Relaxed structures from a DFT study of Ta at the coincidence interface of Ru(0001) with β-Si3N4(0001)

They can include metastable forms and reference structures, such as a clean host or a free molecule. Learned potentials proposed many of the starting structures, and made any amorphous part.

A periodic cell (N96Ru149Si72Ta), relaxed in r2SCAN with the first 67 atoms held:
318
Lattice="13.5215 0 0 -6.7608 11.71 0 0 0 24.551" pbc="T T T"
Ru 2.24 0.791 0.638
Ru 4.955 5.45 0.638
Ru -3.128 5.488 0.618
Ru -0.438 5.472 0.638
Ru 6.314 7.772 0.618
Ru -3.189 10.163 0.618
Ru 4.944 0.763 0.735
Ru -0.457 0.888 0.662
Ru -1.814 3.144 0.735
Ru 6.22 3.066 0.662
Ru 9.002 3.11 0.68
Ru 7.588 5.405 0.707
Ru -1.715 7.775 0.707
Ru 0.995 7.759 0.662
Ru 3.627 7.806 0.735
Ru -0.434 10.147 0.68
Ru -5.877 10.243 0.707
Ru 4.95 10.166 0.68
Ru 7.614 0.785 0.839
Ru 10.392 0.82 0.839
Ru 3.578 3.05 0.823
Ru 0.849 3.183 0.823
Ru 2.329 5.48 0.823
Ru -4.508 7.808 0.788
Ru 2.273 10.108 0.839
N 11.282 1.07 21.818
N 2.063 1.39 21.819
N 6.953 1.432 21.818
N 4.525 4.998 21.819
N 0.169 5.326 21.819
N 8.827 5.316 21.804
N -2.257 8.893 21.804
N 2.044 9.211 21.818
N 6.948 9.215 21.804
Si 9.543 3.704 21.879
Si -1.563 5.524 21.944
Si 5.563 6.399 21.944
Si 5.194 9.401 21.879
Si -1.219 10.318 21.879
Si -4.003 11.5 21.944
N 4.497 0.027 22.009
Si 5.221 1.648 21.953
Si -1.186 2.462 21.953
N -2.228 3.9 22.009
Si 2.723 7.603 21.953
N 4.488 7.787 22.009
N 9.013 0.001 23.216
Si 10.805 0.17 23.215
Si 7.971 1.469 23.215
N 8.974 2.833 23.203
N 2.252 3.904 23.213
Si 8.375 6.158 23.232
N -4.508 7.808 23.184
Si -2.761 8.08 23.232
Si 7.904 9.185 23.232
Si 1.502 10.075 23.215
N -0.181 10.261 23.203
N 4.724 10.329 23.203
Si 1.597 2.174 23.281
Si 4.079 4.202 23.281
Si 1.082 5.337 23.281
N -0.166 2.264 23.372
N 4.882 2.631 23.372
N -2.109 6.414 23.38
N 6.606 6.427 23.38
N 2.041 6.818 23.372
N -4.501 10.583 23.38
Ru 10.338 3.925 2.737
Ru 4.983 8.607 2.736
Ru -1.806 10.904 2.735
Ru 0.914 1.546 2.779
Ru 3.594 1.513 2.804
Ru 6.287 1.573 2.785
Ru 11.733 1.581 2.788
Ru -0.494 3.946 2.809
Ru 2.254 3.909 2.821
Ru 4.965 3.93 2.779
Ru 7.648 3.895 2.761
Ru -1.828 6.24 2.84
Ru 0.876 6.248 2.778
Ru 9.009 6.207 2.756
Ru 3.655 6.269 2.808
Ru 6.31 6.275 2.841
Ru -3.119 8.614 2.756
Ru -0.433 8.591 2.762
Ru 2.257 8.57 2.785
Ru 7.624 8.618 2.757
Ru -4.491 10.921 2.843
Ru 6.3 10.951 2.762
Ru 8.992 1.587 2.86
Ru 0.892 10.905 2.861
Ru 3.633 10.943 2.86
Ru -0.457 0.79 4.927
Ru 2.246 0.785 4.907
Ru 4.954 0.781 4.932
Ru 7.64 0.786 4.926
Ru 10.362 0.799 4.926
Ru 0.882 3.127 4.922
Ru 3.613 3.122 4.928
Ru 6.303 3.128 4.922
Ru 11.702 3.135 4.931
Ru 9.007 3.15 4.918
Ru -0.461 5.478 4.912
Ru 2.248 5.486 4.924
Ru 4.958 5.472 4.91
Ru 7.66 5.467 4.902
Ru 10.351 5.462 4.915
Ru -4.514 7.816 4.905
Ru -1.807 7.827 4.898
Ru 0.898 7.818 4.925
Ru 3.606 7.825 4.932
Ru 6.299 7.827 4.92
Ru -0.477 10.147 4.922
Ru 2.257 10.145 4.929
Ru 4.969 10.143 4.921
Ru -3.15 10.155 4.92
Ru 7.646 10.158 4.909
Ru 2.249 3.926 7.039
Ru 9.01 6.273 7.046
Ru -3.179 8.6 7.048
Ru 7.668 8.591 7.05
Ru 11.733 1.544 7.066
Ru 0.887 1.572 7.078
Ru 3.6 1.595 7.093
Ru 6.302 1.595 7.084
Ru 9.013 1.573 7.073
Ru -0.437 3.909 7.099
Ru 4.948 3.915 7.085
Ru 7.657 3.919 7.058
Ru 10.361 3.913 7.061
Ru -1.816 6.274 7.072
Ru 0.909 6.258 7.076
Ru 3.581 6.254 7.094
Ru 6.311 6.258 7.079
Ru -0.46 8.608 7.06
Ru 2.23 8.596 7.085
Ru 4.935 8.604 7.075
Ru -4.522 10.944 7.084
Ru 0.89 10.946 7.08
Ru 3.596 10.937 7.084
Ru 6.296 10.939 7.069
Ru -1.804 10.957 7.071
Ru 10.342 5.491 9.143
Ru 6.312 7.836 9.15
Ru -1.837 7.884 9.147
Ru 2.234 0.833 9.162
Ru 7.655 0.811 9.199
Ru 10.359 0.784 9.203
Ru 4.945 0.869 9.21
Ru -1.774 3.091 9.154
Ru 0.889 3.11 9.248
Ru 8.995 3.122 9.186
Ru 6.317 3.175 9.236
Ru -0.448 5.484 9.169
Ru 4.933 5.467 9.16
Ru 7.714 5.473 9.155
Ru -4.519 7.826 9.237
Ru 0.857 7.832 9.242
Ru 3.536 7.797 9.211
Ru 7.613 10.119 9.156
Ru -3.166 10.156 9.154
Ru -0.455 10.171 9.203
Ru 2.229 10.165 9.211
Ru 4.937 10.172 9.21
Ru -0.433 0.781 9.267
Ru 3.629 3.151 9.259
Ru 2.216 5.5 9.26
Ru -1.884 6.316 11.13
Ru 6.359 6.287 11.108
Ru -4.531 10.915 11.114
Ru 10.456 3.916 11.168
Ru 4.896 8.499 11.226
Ru -1.878 11.056 11.216
Ru 11.703 1.433 11.281
Ru 9.022 1.534 11.25
Ru 6.416 1.656 11.276
Ru 2.279 3.93 11.257
Ru 4.98 4.01 11.348
Ru 7.673 4.017 11.311
Ru 9.028 6.197 11.313
Ru 0.845 6.275 11.336
Ru -0.556 8.593 11.32
Ru 7.588 8.615 11.312
Ru -3.135 8.675 11.315
Ru 2.135 8.694 11.288
Ru 6.374 10.881 11.325
Ru 0.912 11.005 11.256
Ru 3.523 10.955 11.257
Ru 3.546 1.674 11.394
Ta -0.384 3.997 11.409
Ru 3.538 6.181 11.377
Ru 0.922 1.548 11.454
N 2.126 1.372 13.242
N 4.516 5.018 13.223
N 0.182 5.284 13.233
N 8.744 5.255 13.242
N -2.155 8.763 13.228
N 7.016 9.355 13.243
N 11.286 1.139 13.337
N 6.835 1.381 13.313
Si 5.121 1.539 13.324
Si 9.465 3.692 13.284
N -2.218 3.924 13.264
Si -1.552 5.617 13.298
Si 5.642 6.369 13.282
Si 2.872 7.541 13.332
N 2.16 9.1 13.329
Si 5.311 9.514 13.326
Si -1.141 10.15 13.307
Si -4.027 11.43 13.292
Si -1.157 2.434 13.392
N 4.642 7.865 13.361
N -2.235 11.553 13.358
N 2.266 3.889 14.534
Si 7.938 1.386 14.617
Si 1.604 2.273 14.645
Si 4.003 4.102 14.619
Si 1.22 5.294 14.627
Si 8.305 6.18 14.639
N -4.497 7.79 14.584
Si -2.749 7.964 14.644
Si 1.6 10.046 14.633
N 2.249 11.688 14.569
Si 10.754 0.215 14.654
N 4.681 2.479 14.722
N 8.992 2.814 14.69
N 6.577 6.355 14.74
N 2.285 6.689 14.732
Si 8.007 9.228 14.651
N -0.152 10.205 14.709
N 4.746 10.336 14.724
N -0.144 2.445 14.777
N -2.039 6.378 14.76
N -4.494 10.63 14.756
N 11.271 1.036 16.128
N 2.056 1.417 16.12
N 6.991 1.431 16.106
Si 5.237 1.615 16.14
Si 9.516 3.697 16.115
N -2.239 3.876 16.104
N 4.524 4.926 16.097
N 0.24 5.326 16.102
N 8.796 5.312 16.098
Si 5.554 6.363 16.141
Si 2.759 7.6 16.148
N 4.516 7.796 16.117
N -2.237 8.833 16.094
N 2.049 9.213 16.121
N 6.995 9.234 16.1
Si 5.236 9.416 16.13
Si -1.191 10.26 16.118
N -2.224 11.701 16.114
Si -1.197 2.448 16.172
Si -1.519 5.492 16.152
Si -3.982 11.514 16.155
Si 7.978 1.418 17.537
N 2.263 3.893 17.527
Si 4.02 4.083 17.538
Si 1.221 5.32 17.545
Si 8.306 6.179 17.53
N -4.498 7.795 17.522
Si -2.741 7.982 17.531
Si 7.984 9.225 17.536
Si 1.549 10.079 17.542
N 2.259 11.698 17.537
Si 10.776 0.179 17.551
Si 1.553 2.276 17.551
N -0.209 2.445 17.601
N 4.752 2.475 17.579
N 9.01 2.856 17.553
N 6.544 6.349 17.578
N -2.007 6.369 17.58
N 2.249 6.756 17.587
N -0.212 10.252 17.555
N 4.75 10.279 17.561
N -4.506 10.665 17.586
N 11.291 1.028 18.988
N 2.026 1.415 18.994
N 6.988 1.446 18.979
Si 5.227 1.615 19.026
Si -1.203 2.468 19.037
Si 9.518 3.708 18.99
N -2.245 3.897 19.03
N 4.526 4.933 18.982
N 0.228 5.342 18.985
N 8.782 5.318 18.971
Si -1.532 5.513 19.027
Si 5.554 6.371 19.021
Si 2.753 7.608 19.03
N 4.512 7.796 19.032
N -2.233 8.835 18.967
N 2.018 9.216 18.986
N 6.989 9.247 18.971
Si 5.226 9.412 18.995
Si -1.207 10.279 18.989
Si -4.004 11.515 19.029
N -2.249 11.707 19.03
Si 10.777 0.177 20.412
Si 7.978 1.434 20.409
Si 1.542 2.285 20.422
N 9.021 2.863 20.42
N 2.256 3.902 20.443
Si 4.015 4.092 20.418
Si 1.212 5.328 20.422
Si 8.299 6.191 20.397
N -4.505 7.804 20.418
Si -2.75 7.99 20.398
Si 7.979 9.23 20.401
Si 1.529 10.09 20.409
N -0.229 10.278 20.42
N 4.734 10.27 20.421
N 2.254 11.707 20.441
N -0.213 2.461 20.477
N 4.739 2.483 20.468
N -2.027 6.379 20.466
N 6.543 6.37 20.467
N 2.242 6.759 20.473
N -4.509 10.661 20.471

A slab (N96Ru149Si72Ta), relaxed in r2SCAN with the first 67 atoms held:
318
Lattice="13.5215 0 0 -6.7608 11.71 0 0 0 35.77" pbc="T T F"
N 11.282 1.07 15.294
N 2.063 1.39 15.295
N 6.953 1.432 15.294
N 4.525 4.998 15.295
N 0.169 5.326 15.295
N 8.827 5.316 15.28
N -2.257 8.893 15.28
N 2.044 9.211 15.294
N 6.948 9.215 15.28
Si 5.221 1.648 15.429
Si -1.186 2.462 15.429
Si 9.543 3.704 15.356
Si -1.563 5.524 15.421
Si 5.563 6.399 15.421
Si 2.723 7.604 15.429
Si 5.194 9.401 15.356
Si -1.219 10.318 15.356
Si -4.003 11.5 15.421
N 4.496 0.027 15.486
N -2.228 3.9 15.486
N 4.488 7.787 15.486
N 9.013 0.001 16.692
Si 10.805 0.17 16.692
Si 7.971 1.469 16.692
N 8.974 2.833 16.679
N 2.252 3.904 16.69
Si 8.375 6.158 16.708
N -4.508 7.808 16.66
Si -2.761 8.08 16.708
Si 7.904 9.185 16.708
Si 1.502 10.075 16.692
N -0.181 10.261 16.679
N 4.724 10.329 16.679
Si 1.597 2.174 16.758
N -0.166 2.264 16.848
N 4.882 2.631 16.848
Si 4.079 4.202 16.758
Si 1.082 5.337 16.758
N 2.041 6.818 16.848
N -2.109 6.414 16.856
N 6.606 6.427 16.856
N -4.501 10.583 16.856
Ru -3.128 5.488 18.645
Ru 6.313 7.772 18.645
Ru -3.189 10.163 18.645
Ru 2.24 0.791 18.666
Ru -0.457 0.888 18.69
Ru 6.22 3.066 18.69
Ru 9.002 3.11 18.708
Ru 4.955 5.45 18.666
Ru 7.588 5.405 18.734
Ru -0.438 5.472 18.666
Ru -1.716 7.775 18.734
Ru 0.995 7.76 18.69
Ru -0.434 10.147 18.708
Ru -5.877 10.243 18.734
Ru 4.95 10.166 18.708
Ru 4.944 0.763 18.763
Ru 3.578 3.05 18.85
Ru -1.814 3.144 18.763
Ru 0.849 3.183 18.85
Ru 2.329 5.48 18.85
Ru -4.508 7.808 18.815
Ru 3.627 7.806 18.763
Ru 7.614 0.785 18.866
Ru 10.392 0.82 18.866
Ru 2.272 10.108 18.866
N 4.504 0.002 6.5
N -2.253 3.906 6.5
N 4.506 7.806 6.5
N 11.256 1.064 6.7
N 2.05 1.436 6.706
N 6.972 1.413 6.7
N 4.492 4.963 6.706
N 0.216 5.314 6.706
N 8.81 5.338 6.694
N -2.267 8.867 6.694
N 2.051 9.238 6.7
N 6.976 9.219 6.694
Si 2.809 0.046 6.945
Si 5.39 1.45 6.945
Si 12.079 2.415 6.945
Si 9.57 3.949 6.933
Si -1.367 5.352 6.945
Si 5.316 6.315 6.945
Si 2.81 7.849 6.945
Si 5.393 9.256 6.933
Si -1.444 10.22 6.933
Si 10.762 0.187 8.049
Si 7.978 1.423 8.049
Si 8.298 6.202 8.045
Si -2.76 7.992 8.045
Si 7.98 9.23 8.045
Si 1.539 10.103 8.049
N 9.013 0.001 8.076
Si 1.538 2.298 8.057
N 9.059 2.851 8.14
N 2.252 3.905 8.086
Si 4.001 4.089 8.057
Si 1.219 5.326 8.057
N -4.508 7.808 8.07
N 4.697 10.246 8.14
N -0.238 10.326 8.14
N 4.696 2.44 8.154
N -0.238 2.521 8.154
N -2.063 6.343 8.151
N 6.522 6.423 8.151
N 2.299 6.753 8.154
N -4.462 10.658 8.151
N 4.505 0.001 9.553
N 11.294 1.003 9.568
N 1.979 1.429 9.576
N 7.005 1.475 9.568
Si 5.248 1.623 9.623
Si -1.221 2.451 9.623
Si 9.491 3.737 9.606
N -2.255 3.905 9.553
N 4.533 4.905 9.576
N 8.739 5.332 9.562
N 0.245 5.379 9.576
Si -1.512 5.526 9.621
Si 5.539 6.354 9.621
Si 2.731 7.639 9.623
N 4.506 7.807 9.553
N -2.228 8.808 9.562
N 1.98 9.235 9.568
N 7.007 9.283 9.562
Si 5.249 9.43 9.606
Si -1.222 10.257 9.606
Si -4.031 11.544 9.621
N 9.013 0.001 11.018
Si 10.769 0.186 11.005
Si 7.976 1.429 11.005
Si 1.534 2.293 11.014
N -0.229 2.47 11.049
N 4.736 2.473 11.049
N 9.012 2.868 11.027
N 2.252 3.905 11.024
Si 4.007 4.088 11.014
Si 1.216 5.333 11.014
Si 8.294 6.198 10.998
N -2.024 6.376 11.046
N 6.531 6.372 11.046
N 2.251 6.771 11.049
N -4.508 7.808 11.004
Si -2.754 7.99 10.998
Si 7.979 9.236 10.998
Si 1.534 10.099 11.005
N -0.229 10.277 11.027
N 4.736 10.279 11.026
N -4.511 10.675 11.046
N 11.289 1.031 12.45
N 6.984 1.457 12.45
N 8.771 5.327 12.44
N -2.239 8.838 12.44
N 2.007 9.226 12.45
N 6.986 9.258 12.44
N 4.503 0.003 12.497
N 2.009 1.422 12.458
Si 5.223 1.619 12.5
Si -1.212 2.475 12.5
Si 9.512 3.72 12.467
N -2.252 3.906 12.497
N 4.524 4.935 12.458
N 0.224 5.357 12.458
Si -1.535 5.52 12.496
Si 5.546 6.377 12.496
Si 2.747 7.62 12.5
N 4.506 7.804 12.497
Si 5.224 9.419 12.467
Si -1.218 10.284 12.467
Si -4.014 11.526 12.496
N 9.013 0.001 13.916
Si 10.776 0.182 13.882
Si 7.975 1.437 13.882
Si 1.538 2.287 13.895
N -0.219 2.464 13.943
N 4.736 2.485 13.943
N 9.019 2.868 13.894
N 2.252 3.905 13.923
Si 4.011 4.094 13.895
Si 1.209 5.333 13.895
Si 8.296 6.196 13.872
N -2.031 6.381 13.939
N 6.539 6.376 13.939
N 2.241 6.765 13.943
N -4.508 7.808 13.895
Si -2.754 7.993 13.872
Si 7.975 9.235 13.872
Si 1.528 10.094 13.882
N -0.233 10.283 13.894
N 4.732 10.273 13.894
N -4.511 10.667 13.939
Ru 0.914 1.54 20.807
Ru 3.59 1.504 20.828
Ru 6.286 1.567 20.815
Ru 11.733 1.577 20.816
Ru -0.496 3.944 20.827
Ru 4.968 3.927 20.806
Ru 7.65 3.887 20.796
Ru 10.339 3.919 20.77
Ru 0.873 6.243 20.807
Ru 9.006 6.205 20.803
Ru 3.66 6.262 20.828
Ru -3.116 8.605 20.792
Ru -0.435 8.585 20.796
Ru 2.259 8.564 20.817
Ru 4.985 8.601 20.77
Ru 7.627 8.613 20.792
Ru -1.806 10.897 20.767
Ru 6.303 10.946 20.794
Ru 8.991 1.582 20.889
Ru 2.252 3.903 20.853
Ru -1.829 6.238 20.871
Ru 6.313 6.274 20.872
Ru -4.49 10.913 20.869
Ru 0.894 10.899 20.888
Ru 3.633 10.938 20.889
Ru 2.248 0.775 22.943
Ru 0.881 3.122 22.947
Ru 3.619 3.115 22.947
Ru -0.454 5.474 22.943
Ru 2.255 5.486 22.945
Ru 4.961 5.468 22.943
Ru 7.665 5.464 22.94
Ru 10.346 5.463 22.945
Ru -1.802 7.814 22.946
Ru -3.143 10.145 22.946
Ru 7.654 10.155 22.94
Ru 4.962 0.767 22.962
Ru 7.646 0.778 22.959
Ru 10.367 0.798 22.959
Ru 13.065 0.787 22.952
Ru 6.306 3.119 22.953
Ru 9.011 3.147 22.96
Ru 11.702 3.13 22.963
Ru -4.509 7.809 22.959
Ru 0.905 7.813 22.955
Ru 3.616 7.823 22.966
Ru 6.311 7.827 22.951
Ru -0.47 10.14 22.956
Ru 2.264 10.143 22.96
Ru 4.975 10.143 22.956
Ru 0.902 1.565 25.105
Ru 3.602 1.563 25.104
Ru 6.306 1.564 25.113
Ru 9.011 1.568 25.121
Ru 11.721 1.562 25.113
Ru -0.453 3.909 25.106
Ru 2.252 3.907 25.083
Ru 4.955 3.909 25.108
Ru 7.664 3.903 25.098
Ru 10.355 3.904 25.102
Ru 0.9 6.244 25.111
Ru 3.604 6.245 25.109
Ru 9.01 6.248 25.121
Ru -1.807 6.256 25.106
Ru 6.31 6.259 25.106
Ru -3.149 8.586 25.09
Ru -0.458 8.585 25.114
Ru 2.25 8.584 25.118
Ru 4.964 8.589 25.119
Ru 7.653 8.589 25.091
Ru -4.507 10.925 25.113
Ru -1.804 10.928 25.111
Ru 0.901 10.927 25.119
Ru 3.603 10.93 25.119
Ru 6.309 10.933 25.107
Ru -0.449 0.783 27.239
Ru 2.252 0.783 27.228
Ru 4.953 0.781 27.241
Ru 7.66 0.781 27.242
Ru 10.365 0.781 27.243
Ru 0.898 3.125 27.233
Ru 3.605 3.123 27.233
Ru 6.305 3.121 27.244
Ru 11.718 3.12 27.247
Ru -0.45 5.465 27.232
Ru 2.252 5.465 27.233
Ru 4.954 5.466 27.232
Ru 7.661 5.465 27.245
Ru 10.362 5.465 27.249
Ru -3.155 10.15 27.238
Ru -0.454 10.147 27.244
Ru 2.252 10.148 27.246
Ru 4.959 10.15 27.244
Ru 7.658 10.151 27.236
Ru 9.011 3.129 27.261
Ru -1.813 7.806 27.262
Ru 0.897 7.804 27.252
Ru 3.606 7.806 27.254
Ru 6.316 7.807 27.265
Ru 9.012 7.806 27.262
Ru 0.904 1.57 29.281
Ru 3.599 1.566 29.28
Ru 6.305 1.557 29.289
Ru 9.012 1.564 29.3
Ru 11.721 1.554 29.289
Ru -0.454 3.902 29.279
Ru 2.252 3.899 29.272
Ru 4.955 3.901 29.279
Ru 7.64 3.855 29.303
Ru 10.384 3.856 29.303
Ru 0.906 6.245 29.29
Ru 3.6 6.247 29.29
Ru -1.754 6.252 29.31
Ru 6.256 6.253 29.31
Ru -3.126 8.631 29.306
Ru -0.455 8.589 29.301
Ru 2.249 8.592 29.29
Ru 4.959 8.589 29.302
Ru 7.631 8.631 29.305
Ru -4.51 10.932 29.284
Ru -1.802 10.935 29.29
Ru 0.904 10.927 29.29
Ru 3.599 10.928 29.289
Ru 6.306 10.935 29.289
Ta 9.011 6.25 29.379

A slab (N96Ru149Si72Ta), relaxed in r2SCAN with the first 67 atoms held:
318
Lattice="13.5215 0 0 -6.7608 11.71 0 0 0 35.77" pbc="T T F"
N 11.282 1.07 15.294
N 2.063 1.39 15.295
N 6.953 1.432 15.294
N 4.525 4.998 15.295
N 0.169 5.326 15.295
N 8.827 5.316 15.28
N -2.257 8.893 15.28
N 2.044 9.211 15.294
N 6.948 9.215 15.28
Si 5.221 1.648 15.429
Si -1.186 2.462 15.429
Si 9.543 3.704 15.356
Si -1.563 5.524 15.421
Si 5.563 6.399 15.421
Si 2.723 7.604 15.429
Si 5.194 9.401 15.356
Si -1.219 10.318 15.356
Si -4.003 11.5 15.421
N 4.496 0.027 15.486
N -2.228 3.9 15.486
N 4.488 7.787 15.486
N 9.013 0.001 16.692
Si 10.805 0.17 16.692
Si 7.971 1.469 16.692
N 8.974 2.833 16.679
N 2.252 3.904 16.69
Si 8.375 6.158 16.708
N -4.508 7.808 16.66
Si -2.761 8.08 16.708
Si 7.904 9.185 16.708
Si 1.502 10.075 16.692
N -0.181 10.261 16.679
N 4.724 10.329 16.679
Si 1.597 2.174 16.758
N -0.166 2.264 16.848
N 4.882 2.631 16.848
Si 4.079 4.202 16.758
Si 1.082 5.337 16.758
N 2.041 6.818 16.848
N -2.109 6.414 16.856
N 6.606 6.427 16.856
N -4.501 10.583 16.856
Ru -3.128 5.488 18.645
Ru 6.313 7.772 18.645
Ru -3.189 10.163 18.645
Ru 2.24 0.791 18.666
Ru -0.457 0.888 18.69
Ru 6.22 3.066 18.69
Ru 9.002 3.11 18.708
Ru 4.955 5.45 18.666
Ru 7.588 5.405 18.734
Ru -0.438 5.472 18.666
Ru -1.716 7.775 18.734
Ru 0.995 7.76 18.69
Ru -0.434 10.147 18.708
Ru -5.877 10.243 18.734
Ru 4.95 10.166 18.708
Ru 4.944 0.763 18.763
Ru 3.578 3.05 18.85
Ru -1.814 3.144 18.763
Ru 0.849 3.183 18.85
Ru 2.329 5.48 18.85
Ru -4.508 7.808 18.815
Ru 3.627 7.806 18.763
Ru 7.614 0.785 18.866
Ru 10.392 0.82 18.866
Ru 2.272 10.108 18.866
N 4.504 0.002 6.5
N -2.253 3.906 6.5
N 4.506 7.806 6.5
N 11.256 1.064 6.7
N 2.05 1.436 6.706
N 6.972 1.412 6.7
N 4.492 4.963 6.706
N 0.216 5.314 6.706
N 8.81 5.338 6.694
N -2.268 8.867 6.694
N 2.051 9.238 6.7
N 6.976 9.219 6.694
Si 2.809 0.046 6.945
Si 5.39 1.449 6.945
Si 12.079 2.415 6.945
Si 9.57 3.948 6.933
Si -1.367 5.352 6.945
Si 5.316 6.315 6.944
Si 2.81 7.849 6.945
Si 5.393 9.256 6.933
Si -1.444 10.219 6.933
Si 10.762 0.187 8.049
Si 7.978 1.423 8.049
Si 8.298 6.202 8.045
Si -2.76 7.992 8.045
Si 7.98 9.23 8.045
Si 1.539 10.103 8.049
N 9.013 0.001 8.077
Si 1.538 2.298 8.057
N 9.059 2.851 8.14
N 2.252 3.905 8.087
Si 4.001 4.089 8.057
Si 1.219 5.326 8.057
N -4.508 7.808 8.071
N 4.698 10.246 8.14
N -0.238 10.326 8.14
N 4.696 2.439 8.154
N -0.238 2.521 8.154
N -2.063 6.343 8.151
N 6.522 6.423 8.151
N 2.3 6.753 8.154
N -4.462 10.658 8.151
N 4.505 0.001 9.553
N 11.294 1.003 9.569
N 1.978 1.429 9.576
N 7.005 1.475 9.569
Si 5.248 1.623 9.623
Si -1.221 2.451 9.623
Si 9.491 3.737 9.606
N -2.255 3.905 9.553
N 4.534 4.905 9.576
N 8.739 5.332 9.562
N 0.245 5.38 9.576
Si -1.512 5.526 9.621
Si 5.539 6.354 9.621
Si 2.731 7.639 9.623
N 4.507 7.807 9.553
N -2.228 8.808 9.562
N 1.98 9.235 9.569
N 7.007 9.283 9.562
Si 5.249 9.43 9.606
Si -1.222 10.257 9.606
Si -4.031 11.544 9.621
N 9.013 0.001 11.019
Si 10.769 0.186 11.005
Si 7.976 1.429 11.005
Si 1.534 2.293 11.014
N -0.229 2.47 11.05
N 4.736 2.473 11.05
N 9.011 2.868 11.027
N 2.252 3.905 11.025
Si 4.007 4.088 11.014
Si 1.216 5.333 11.014
Si 8.294 6.198 10.998
N -2.024 6.376 11.046
N 6.531 6.372 11.046
N 2.251 6.771 11.05
N -4.508 7.808 11.005
Si -2.754 7.99 10.998
Si 7.979 9.236 10.998
Si 1.534 10.099 11.005
N -0.229 10.276 11.027
N 4.736 10.279 11.027
N -4.511 10.676 11.046
N 11.289 1.031 12.45
N 6.984 1.457 12.45
N 8.771 5.327 12.44
N -2.239 8.839 12.44
N 2.007 9.225 12.45
N 6.986 9.258 12.44
N 4.503 0.003 12.497
N 2.009 1.422 12.458
Si 5.223 1.619 12.501
Si -1.212 2.475 12.501
Si 9.512 3.72 12.467
N -2.252 3.906 12.497
N 4.525 4.935 12.458
N 0.224 5.357 12.458
Si -1.535 5.52 12.497
Si 5.546 6.377 12.496
Si 2.747 7.62 12.501
N 4.506 7.804 12.497
Si 5.224 9.419 12.467
Si -1.218 10.284 12.467
Si -4.014 11.527 12.497
N 9.013 0.001 13.916
Si 10.776 0.182 13.882
Si 7.976 1.437 13.882
Si 1.538 2.287 13.895
N -0.219 2.464 13.943
N 4.736 2.485 13.943
N 9.019 2.868 13.894
N 2.252 3.905 13.923
Si 4.011 4.094 13.895
Si 1.209 5.333 13.895
Si 8.296 6.196 13.872
N -2.031 6.381 13.94
N 6.539 6.376 13.94
N 2.241 6.765 13.943
N -4.508 7.808 13.895
Si -2.753 7.993 13.872
Si 7.975 9.235 13.872
Si 1.528 10.094 13.882
N -0.233 10.283 13.894
N 4.732 10.273 13.894
N -4.511 10.667 13.94
Ru 0.913 1.539 20.812
Ru 3.593 1.504 20.828
Ru 6.285 1.567 20.815
Ru 11.735 1.575 20.82
Ru -0.495 3.943 20.834
Ru 4.968 3.927 20.808
Ru 7.648 3.889 20.796
Ru 10.339 3.922 20.766
Ru 0.873 6.243 20.807
Ru 9.008 6.204 20.79
Ru 3.661 6.262 20.828
Ru -3.118 8.604 20.791
Ru -0.434 8.585 20.795
Ru 2.259 8.563 20.818
Ru 4.984 8.599 20.767
Ru 7.627 8.61 20.789
Ru -1.806 10.897 20.768
Ru 6.303 10.948 20.795
Ru 8.988 1.582 20.886
Ru 2.253 3.905 20.852
Ru -1.829 6.237 20.872
Ru 6.312 6.272 20.872
Ru -4.491 10.912 20.874
Ru 0.893 10.899 20.888
Ru 3.633 10.937 20.892
Ru 2.252 0.771 22.938
Ru 10.364 0.795 22.95
Ru 0.881 3.127 22.94
Ru 3.618 3.114 22.947
Ru -0.457 5.475 22.946
Ru 2.257 5.488 22.948
Ru 4.964 5.468 22.945
Ru 7.664 5.464 22.94
Ru 10.346 5.465 22.947
Ru -1.802 7.814 22.942
Ru 6.311 7.826 22.947
Ru -3.144 10.143 22.948
Ru 4.971 10.141 22.945
Ru -5.861 10.152 22.932
Ru 4.965 0.767 22.966
Ru 7.643 0.78 22.959
Ru 13.067 0.784 22.978
Ru 6.306 3.121 22.954
Ru 9.011 3.147 22.952
Ru 11.701 3.139 22.955
Ru -4.508 7.807 22.96
Ru 0.906 7.812 22.955
Ru 3.615 7.819 22.965
Ru -0.471 10.141 22.956
Ru 2.263 10.143 22.96
Ru 0.92 1.573 25.086
Ru 3.604 1.561 25.111
Ru 6.306 1.568 25.115
Ru 9.01 1.562 25.117
Ru 11.703 1.573 25.09
Ru -0.451 3.898 25.11
Ru 2.251 3.907 25.089
Ru 4.952 3.906 25.114
Ru 7.66 3.906 25.11
Ru 10.362 3.911 25.114
Ru -1.81 6.248 25.117
Ru 0.901 6.244 25.113
Ru 3.607 6.242 25.109
Ru 9.008 6.245 25.103
Ru 6.31 6.251 25.118
Ru -3.156 8.585 25.103
Ru -0.453 8.587 25.107
Ru 2.251 8.581 25.115
Ru 4.958 8.591 25.115
Ru 7.664 8.59 25.105
Ru -4.516 10.932 25.118
Ru -1.804 10.927 25.115
Ru 0.899 10.93 25.117
Ru 3.612 10.936 25.117
Ru 6.311 10.91 25.087
Ru 2.277 0.775 27.25
Ru 7.649 0.785 27.246
Ru 3.604 3.124 27.248
Ru 9.01 3.126 27.248
Ru -0.453 5.465 27.237
Ru 2.26 5.474 27.247
Ru 4.957 5.465 27.239
Ru 7.661 5.466 27.242
Ru 10.354 5.476 27.249
Ru -1.805 7.811 27.238
Ru 0.896 7.807 27.247
Ru 6.311 7.809 27.248
Ru -3.159 10.146 27.244
Ru -0.452 10.145 27.239
Ru 2.253 10.15 27.244
Ta -0.451 0.785 27.303
Ru 4.966 0.784 27.256
Ru 10.34 0.773 27.255
Ru 6.307 3.127 27.252
Ru -1.811 3.151 27.266
Ru 0.904 3.15 27.255
Ru 3.602 7.797 27.258
Ru 9.016 7.798 27.261
Ru -5.841 10.131 27.254
Ru 4.938 10.135 27.255
Ru 0.931 1.583 29.34
Ru 3.621 1.555 29.294
Ru 6.309 1.571 29.297
Ru 8.995 1.556 29.295
Ru 11.685 1.582 29.339
Ru -0.454 3.913 29.295
Ru 2.257 3.922 29.287
Ru 4.954 3.903 29.293
Ru 7.659 3.906 29.293
Ru 10.357 3.925 29.295
Ru 3.608 6.245 29.297
Ru 6.306 6.243 29.298
Ru 9.007 6.245 29.299
Ru -1.803 6.253 29.295
Ru 0.902 6.252 29.29
Ru -3.151 8.587 29.293
Ru -0.455 8.59 29.287
Ru 2.244 8.584 29.29
Ru 4.947 8.577 29.294
Ru 7.671 8.577 29.295
Ru -4.503 10.93 29.3
Ru -1.802 10.924 29.29
Ru 0.896 10.927 29.29
Ru 3.595 10.93 29.296
Ru 6.309 10.888 29.34
